Relaxed structures from a DFT study of N in place of O at the 180° domain wall on (100) in polar orthorhombic (Pca21) HfO2

They can include metastable forms and reference structures, such as a clean host or a free molecule. Learned potentials proposed many of the starting structures, and made any amorphous part.

The defect with the wall at one place (Hf64NO127, charge -1), relaxed in r2SCAN+rVV10:
192
Lattice="5.0433 5.0175 0 -5.0433 5.0175 0 -0.0796 -0.0986 41.7542" pbc="T T T"
Hf -4.947 4.925 0.162
Hf 0.096 4.925 0.162
O -2.797 5.773 0.606
O 2.246 5.773 0.606
O -1.243 3.401 1.251
O -1.243 8.418 1.251
O 1.276 3.591 1.357
O 1.276 8.609 1.357
O -0.477 0.784 1.937
O -0.477 5.802 1.937
Hf -2.409 4.883 2.433
Hf 2.634 4.883 2.433
Hf 0.065 2.561 2.774
Hf 0.065 7.578 2.773
O -3.087 6.62 3.234
O 1.957 6.62 3.234
O -1.172 3.939 3.844
O 3.871 3.939 3.844
O -3.7 3.92 3.97
O 1.344 3.92 3.97
O -0.596 1.58 4.516
O -0.596 6.598 4.516
Hf -2.442 2.558 5.04
Hf -2.442 7.575 5.04
Hf 0.083 4.884 5.387
Hf 0.083 9.902 5.387
O -3.118 5.861 5.872
O 1.925 5.861 5.872
O -1.18 3.51 6.435
O -1.18 8.527 6.435
O 1.342 3.518 6.586
O 1.342 8.536 6.586
O -0.601 0.846 7.127
O -0.601 5.864 7.127
Hf -2.441 4.885 7.66
Hf 2.602 4.885 7.66
Hf 0.079 2.554 8.003
Hf 0.079 7.572 8.003
O -3.123 6.597 8.491
O 1.92 6.597 8.491
O -1.18 3.93 9.043
O 3.863 3.93 9.044
O -3.702 3.924 9.198
O 1.341 3.924 9.198
O -0.604 1.576 9.738
O -0.604 6.594 9.737
Hf -2.443 2.558 10.279
Hf -2.443 7.576 10.278
Hf 0.08 4.889 10.62
Hf 0.08 9.906 10.622
O -3.123 5.863 11.104
O 1.92 5.863 11.104
O -1.18 3.515 11.655
O -1.18 8.531 11.656
O 1.341 3.521 11.81
O 1.341 8.537 11.811
O -0.602 5.868 12.35
O -0.603 0.851 12.35
Hf -2.442 4.887 12.897
Hf 2.601 4.886 12.895
Hf 0.082 2.557 13.238
Hf 0.082 7.569 13.243
O -3.12 6.604 13.715
O 1.925 6.602 13.715
O -1.177 3.932 14.27
O 3.864 3.932 14.271
O -3.7 3.927 14.419
O 1.341 3.93 14.42
O -0.597 1.581 14.964
O -0.595 6.594 14.971
Hf -2.438 2.564 15.512
Hf -2.445 7.583 15.517
Hf -4.959 4.892 15.851
Hf 0.09 4.884 15.867
O -3.111 5.856 16.317
O 1.937 5.863 16.326
O -1.185 3.521 16.89
O -1.174 8.532 16.883
O 1.352 3.524 17.028
O 1.336 8.529 17.024
O -0.58 0.837 17.582
O -0.575 5.867 17.6
Hf -2.439 4.882 18.11
Hf 2.613 4.884 18.118
Hf 0.081 2.532 18.531
Hf 0.09 7.58 18.471
O -3.03 6.65 18.903
O 1.945 6.628 18.916
O 3.852 3.893 19.506
O -1.19 3.976 19.503
O -3.703 3.961 19.608
O 1.339 3.974 19.622
N -0.473 1.654 20.324
O -0.487 6.654 20.297
Hf -2.396 2.505 20.7
Hf -2.462 7.563 20.705
Hf -4.916 4.899 21.028
Hf 0.094 4.868 21.045
O -2.78 5.719 21.444
O 2.162 5.708 21.445
O 1.241 3.307 22.2
O -1.282 3.652 22.208
O 1.263 8.3 22.224
O -1.291 8.67 22.188
O 0.299 0.671 22.978
O 0.217 5.716 22.952
Hf -2.682 4.854 23.308
Hf 2.346 4.855 23.301
Hf -0.119 2.522 23.621
Hf -0.117 7.575 23.626
O -2.087 6.641 24.095
O 2.977 6.623 24.08
O 1.142 3.937 24.745
O -3.892 3.94 24.772
O -1.378 3.891 24.865
O 3.664 3.904 24.861
O 0.522 6.616 25.439
O 0.506 1.609 25.455
Hf -2.653 2.545 25.894
Hf 2.386 2.546 25.891
Hf -0.126 4.872 26.234
Hf -0.123 9.889 26.241
O -1.984 5.845 26.758
O 3.058 5.844 26.758
O 1.139 3.507 27.333
O 1.142 8.517 27.34
O -1.384 3.505 27.479
O -1.384 8.522 27.478
O 0.549 0.827 28.037
O 0.546 5.846 28.034
Hf -2.646 4.877 28.51
Hf 2.395 4.878 28.509
Hf -0.12 2.55 28.854
Hf -0.119 7.567 28.855
O -1.966 6.586 29.389
O 3.078 6.586 29.389
O -3.902 3.918 29.941
O 1.14 3.917 29.938
O -1.382 3.919 30.091
O 3.661 3.92 30.091
O 0.558 1.574 30.643
O 0.559 6.59 30.642
Hf -2.643 2.546 31.128
Hf 2.4 2.546 31.128
Hf -0.119 4.877 31.471
Hf -0.119 9.894 31.471
O -1.959 5.857 32.006
O 3.084 5.857 32.006
O 1.141 3.51 32.548
O 1.141 8.527 32.549
O -1.382 3.505 32.702
O -1.382 8.523 32.702
O 0.56 0.837 33.255
O 0.56 5.855 33.255
Hf -2.642 4.88 33.746
Hf 2.402 4.88 33.746
Hf -0.121 2.549 34.089
Hf -0.121 7.567 34.089
O -1.962 6.589 34.618
O 3.081 6.589 34.618
O -3.904 3.917 35.16
O 1.139 3.917 35.16
O -1.382 3.925 35.31
O 3.661 3.925 35.31
O 0.556 1.574 35.873
O 0.556 6.591 35.873
Hf -2.645 2.551 36.361
Hf 2.398 2.551 36.361
Hf -0.121 4.878 36.709
Hf -0.121 9.895 36.709
O -1.966 5.854 37.228
O 3.076 5.854 37.228
O 1.137 3.515 37.775
O 1.137 8.532 37.775
O -1.391 3.496 37.901
O -1.391 8.514 37.901
O 0.523 0.815 38.511
O 0.523 5.833 38.511
Hf -2.628 4.874 38.975
Hf 2.415 4.874 38.975
Hf -0.154 2.552 39.315
Hf -0.154 7.57 39.315
O -2.087 6.651 39.808
O 2.956 6.651 39.808
O -3.839 3.843 40.388
O 1.205 3.843 40.388
O -1.319 4.035 40.494
O 3.724 4.035 40.494
O 0.233 1.661 41.139
O 0.232 6.679 41.139
Hf -2.659 2.51 41.586
Hf 2.384 2.51 41.586

The defect with the wall at one place (Hf64NO127, charge -1), relaxed in r2SCAN+rVV10:
192
Lattice="5.0433 5.0175 0 -5.0433 5.0175 0 -0.0796 -0.0986 41.7542" pbc="T T T"
Hf -4.947 4.926 0.163
Hf 0.096 4.926 0.163
O -2.798 5.774 0.607
O 2.246 5.774 0.607
O -1.244 3.401 1.252
O -1.244 8.419 1.252
O 1.275 3.592 1.357
O 1.275 8.61 1.357
O -0.477 0.785 1.937
O -0.477 5.802 1.937
Hf -2.409 4.883 2.434
Hf 2.634 4.883 2.434
Hf 0.066 2.561 2.774
Hf 0.065 7.579 2.774
O -3.086 6.62 3.234
O 1.957 6.62 3.234
O -1.171 3.939 3.844
O 3.872 3.939 3.844
O -3.699 3.919 3.97
O 1.344 3.919 3.97
O -0.595 1.58 4.516
O -0.595 6.597 4.516
Hf -2.441 2.557 5.04
Hf -2.441 7.575 5.04
Hf 0.084 4.884 5.387
Hf 0.084 9.901 5.387
O -3.117 5.86 5.872
O 1.927 5.86 5.872
O -1.178 3.508 6.434
O -1.178 8.526 6.434
O 1.343 3.517 6.585
O 1.343 8.535 6.585
O -0.599 0.845 7.126
O -0.599 5.862 7.126
Hf -2.439 4.883 7.659
Hf 2.604 4.883 7.659
Hf 0.082 2.552 8.002
Hf 0.082 7.57 8.002
O -3.12 6.595 8.49
O 1.923 6.595 8.49
O -1.177 3.928 9.042
O 3.866 3.928 9.042
O -3.699 3.921 9.197
O 1.344 3.921 9.197
O -0.602 1.574 9.736
O -0.602 6.592 9.736
Hf -2.44 2.556 10.278
Hf -2.439 7.573 10.277
Hf 0.084 4.887 10.619
Hf 0.084 9.903 10.62
O -3.12 5.861 11.104
O 1.922 5.861 11.103
O -1.176 3.512 11.654
O -1.176 8.528 11.654
O 1.346 3.518 11.809
O 1.345 8.535 11.811
O -0.601 0.849 12.347
O -0.6 5.865 12.347
Hf -2.438 4.883 12.896
Hf 2.605 4.883 12.894
Hf 0.086 2.553 13.236
Hf 0.086 7.564 13.241
O -3.119 6.597 13.716
O 1.926 6.595 13.716
O -1.172 3.929 14.27
O 3.869 3.926 14.267
O -3.694 3.921 14.42
O 1.347 3.923 14.422
O -0.599 1.574 14.955
O -0.596 6.587 14.964
Hf -2.433 2.559 15.512
Hf -2.44 7.577 15.517
Hf -4.956 4.887 15.847
Hf 0.093 4.88 15.866
O -3.116 5.856 16.323
O 1.93 5.866 16.331
O -1.179 3.513 16.892
O -1.168 8.527 16.878
O 1.361 3.528 17.036
O 1.341 8.527 17.031
O -0.594 0.844 17.556
O -0.593 5.869 17.582
Hf -2.439 4.879 18.113
Hf 2.621 4.884 18.121
Hf 0.082 2.525 18.527
Hf 0.088 7.567 18.468
O -3.056 6.623 18.926
O 1.907 6.593 18.942
O 3.864 3.892 19.494
O -1.176 3.99 19.51
O -3.692 3.936 19.631
O 1.357 3.953 19.658
N -0.562 1.597 20.245
O -0.565 6.609 20.252
Hf -2.383 2.513 20.701
Hf -2.446 7.566 20.717
Hf -4.942 4.9 21.039
Hf 0.083 4.873 21.07
O -3.039 5.811 21.551
O 1.934 5.833 21.582
O -1.196 8.545 22.133
O -1.187 3.541 22.165
O 1.33 3.477 22.25
O 1.348 8.497 22.274
O -0.497 5.816 22.928
O -0.473 0.758 22.965
Hf -2.453 4.883 23.318
Hf 2.605 4.886 23.313
Hf 0.098 2.558 23.645
Hf 0.113 7.597 23.635
O -2.836 6.729 24.066
O 2.257 6.726 24.076
O -1.286 3.801 24.819
O 3.756 3.782 24.816
O -3.805 4.129 24.824
O 1.237 4.131 24.805
O 0.236 1.725 25.568
O 0.262 6.734 25.551
Hf -2.684 2.571 25.922
Hf 2.348 2.57 25.916
Hf -0.12 4.896 26.246
Hf 4.916 4.89 26.253
O -2.077 5.82 26.706
O 2.962 5.812 26.712
O 1.141 3.492 27.366
O 1.141 8.507 27.371
O -1.383 3.534 27.481
O -1.383 8.548 27.48
O 0.513 0.811 28.059
O 0.51 5.829 28.06
Hf -2.659 4.883 28.514
Hf 2.384 4.882 28.516
Hf -0.13 2.559 28.857
Hf -0.129 7.576 28.859
O -1.988 6.602 29.374
O 3.057 6.602 29.374
O -3.908 3.928 29.952
O 1.134 3.926 29.95
O -1.389 3.925 30.094
O 3.654 3.925 30.095
O 0.544 1.584 30.649
O 0.545 6.601 30.65
Hf -2.651 2.552 31.13
Hf 2.392 2.552 31.13
Hf -0.124 4.881 31.475
Hf 4.919 4.881 31.475
O -1.97 5.861 32.003
O 3.073 5.861 32.003
O 1.136 3.513 32.554
O 1.136 8.53 32.554
O -1.386 3.51 32.705
O -1.387 8.528 32.705
O 0.553 0.84 33.259
O 0.552 5.858 33.259
Hf -2.646 4.884 33.748
Hf 2.397 4.884 33.748
Hf -0.125 2.554 34.092
Hf -0.125 7.572 34.092
O -1.967 6.594 34.618
O 3.076 6.594 34.618
O -3.907 3.922 35.163
O 1.136 3.922 35.163
O -1.386 3.929 35.312
O 3.658 3.929 35.312
O 0.551 1.578 35.875
O 0.551 6.596 35.875
Hf -2.648 2.554 36.363
Hf 2.395 2.555 36.363
Hf -0.124 4.881 36.711
Hf 4.92 4.881 36.711
O -1.97 5.857 37.229
O 3.073 5.857 37.229
O 1.135 3.518 37.777
O 1.135 8.535 37.777
O -1.393 3.499 37.902
O -1.393 8.517 37.902
O 0.521 0.818 38.512
O 0.521 5.835 38.513
Hf -2.63 4.877 38.976
Hf 2.414 4.877 38.976
Hf -0.156 2.555 39.316
Hf -0.156 7.572 39.316
O -2.088 6.654 39.809
O 2.955 6.654 39.809
O -3.84 3.845 40.389
O 1.204 3.845 40.389
O -1.32 4.037 40.495
O 3.723 4.037 40.495
O 0.231 1.663 41.14
O 0.232 6.68 41.14
Hf -2.66 2.511 41.587
Hf 2.383 2.511 41.587

The defect with the wall at one place (Hf64NO127, charge -1), relaxed in r2SCAN+rVV10:
192
Lattice="5.0433 5.0175 0 -5.0433 5.0175 0 -0.0796 -0.0986 41.7542" pbc="T T T"
Hf -4.948 4.924 0.163
Hf 0.095 4.924 0.163
O -2.798 5.772 0.606
O 2.246 5.772 0.606
O -1.244 3.4 1.252
O -1.244 8.418 1.252
O 1.275 3.59 1.357
O 1.275 8.608 1.357
O -0.477 0.783 1.937
O -0.477 5.801 1.937
Hf -2.409 4.882 2.434
Hf 2.634 4.882 2.434
Hf 0.066 2.559 2.774
Hf 0.065 7.577 2.774
O -3.086 6.619 3.234
O 1.958 6.619 3.234
O -1.171 3.938 3.844
O 3.872 3.938 3.844
O -3.699 3.918 3.97
O 1.344 3.919 3.97
O -0.595 1.579 4.517
O -0.595 6.597 4.517
Hf -2.44 2.557 5.04
Hf -2.44 7.575 5.04
Hf 0.085 4.883 5.387
Hf 0.085 9.901 5.387
O -3.116 5.86 5.872
O 1.927 5.86 5.872
O -1.177 3.509 6.435
O -1.177 8.526 6.435
O 1.344 3.518 6.585
O 1.344 8.535 6.585
O -0.598 0.845 7.126
O -0.598 5.863 7.126
Hf -2.438 4.884 7.659
Hf 2.606 4.884 7.659
Hf 0.083 2.553 8.002
Hf 0.083 7.571 8.002
O -3.119 6.596 8.49
O 1.924 6.596 8.49
O -1.176 3.929 9.042
O 3.868 3.929 9.042
O -3.698 3.923 9.197
O 1.346 3.923 9.197
O -0.6 1.575 9.736
O -0.6 6.593 9.736
Hf -2.438 2.558 10.278
Hf -2.437 7.575 10.277
Hf -4.957 4.888 10.62
Hf 0.086 4.889 10.618
O -3.119 5.864 11.104
O 1.924 5.864 11.103
O -1.173 3.514 11.653
O -1.173 8.531 11.653
O 1.348 3.521 11.81
O 1.348 8.538 11.811
O -0.599 0.852 12.346
O -0.598 5.868 12.346
Hf -2.435 4.887 12.896
Hf 2.608 4.886 12.894
Hf 0.089 2.556 13.236
Hf 0.088 7.567 13.241
O -3.117 6.6 13.716
O 1.928 6.598 13.716
O -1.168 3.933 14.268
O 3.873 3.93 14.265
O -3.69 3.923 14.421
O 1.35 3.926 14.424
O -0.599 1.577 14.953
O -0.594 6.591 14.963
Hf -2.43 2.563 15.512
Hf -2.436 7.582 15.518
Hf -4.954 4.892 15.845
Hf 0.096 4.885 15.866
O -3.117 5.864 16.325
O 1.929 5.875 16.334
O -1.175 3.518 16.89
O -1.164 8.533 16.875
O 1.367 3.536 17.04
O 1.345 8.534 17.035
O -0.597 0.852 17.547
O -0.598 5.877 17.576
Hf -2.437 4.885 18.115
Hf 2.626 4.893 18.123
Hf 0.083 2.531 18.523
Hf 0.087 7.572 18.466
O -3.063 6.622 18.933
O 1.895 6.592 18.947
O 3.867 3.895 19.491
O -1.172 3.994 19.509
O -3.689 3.938 19.643
O 1.361 3.953 19.67
N -0.582 1.587 20.218
O -0.579 6.604 20.236
Hf -2.382 2.514 20.7
Hf -2.443 7.57 20.719
Hf -4.947 4.912 21.042
Hf 0.081 4.883 21.071
O -3.07 5.843 21.581
O 1.91 5.862 21.605
O -1.187 8.537 22.128
O -1.178 3.529 22.158
O 1.342 3.501 22.281
O 1.355 8.524 22.309
O -0.57 0.816 22.911
O -0.577 5.854 22.878
Hf -2.441 4.874 23.328
Hf 2.61 4.882 23.324
Hf 0.086 2.557 23.669
Hf 0.096 7.588 23.656
O -3.09 6.621 24.185
O 1.961 6.616 24.194
O -1.189 3.9 24.768
O 3.854 3.897 24.763
O -3.711 3.949 24.881
O 1.332 3.952 24.866
O -0.493 6.643 25.544
O -0.492 1.63 25.553
Hf -2.449 2.539 25.935
Hf -2.447 7.555 25.927
Hf -4.942 4.862 26.265
Hf 0.104 4.864 26.262
O -2.816 5.717 26.688
O 2.229 5.715 26.688
O 1.236 3.297 27.425
O -1.287 3.638 27.432
O 1.236 8.315 27.43
O -1.288 8.653 27.43
O 0.243 0.691 28.174
O 0.243 5.71 28.173
Hf -2.688 4.857 28.539
Hf 2.355 4.855 28.539
Hf -0.125 2.538 28.868
Hf -0.125 7.554 28.87
O -2.082 6.632 29.322
O 2.961 6.631 29.321
O -3.904 3.941 29.982
O 1.139 3.94 29.981
O -1.384 3.897 30.093
O 3.659 3.897 30.094
O 0.51 1.601 30.673
O 0.511 6.618 30.673
Hf -2.66 2.547 31.133
Hf 2.382 2.547 31.134
Hf -0.131 4.872 31.477
Hf -0.13 9.89 31.477
O -1.989 5.844 31.985
O 3.054 5.844 31.985
O 1.133 3.504 32.564
O 1.133 8.521 32.565
O -1.39 3.505 32.705
O -1.39 8.522 32.705
O 0.541 0.829 33.264
O 0.541 5.847 33.264
Hf -2.652 4.878 33.748
Hf 2.391 4.878 33.748
Hf -0.128 2.55 34.094
Hf -0.128 7.567 34.093
O -1.975 6.59 34.613
O 3.068 6.591 34.613
O -3.909 3.919 35.167
O 1.134 3.918 35.167
O -1.388 3.924 35.312
O 3.655 3.924 35.312
O 0.546 1.576 35.877
O 0.547 6.593 35.877
Hf -2.651 2.55 36.363
Hf 2.392 2.55 36.363
Hf -0.126 4.876 36.711
Hf 4.918 4.876 36.711
O -1.973 5.853 37.227
O 3.07 5.853 37.228
O 1.134 3.513 37.778
O 1.134 8.531 37.778
O -1.394 3.495 37.902
O -1.394 8.513 37.902
O 0.519 0.813 38.513
O 0.519 5.83 38.513
Hf -2.631 4.873 38.976
Hf 2.412 4.873 38.976
Hf -0.157 2.551 39.316
Hf -0.157 7.569 39.316
O -2.09 6.651 39.808
O 2.953 6.651 39.808
O -3.841 3.842 40.39
O 1.203 3.842 40.39
O -1.321 4.034 40.494
O 3.722 4.033 40.494
O 0.23 1.66 41.141
O 0.23 6.678 41.141
Hf -2.66 2.509 41.587
Hf 2.383 2.509 41.587
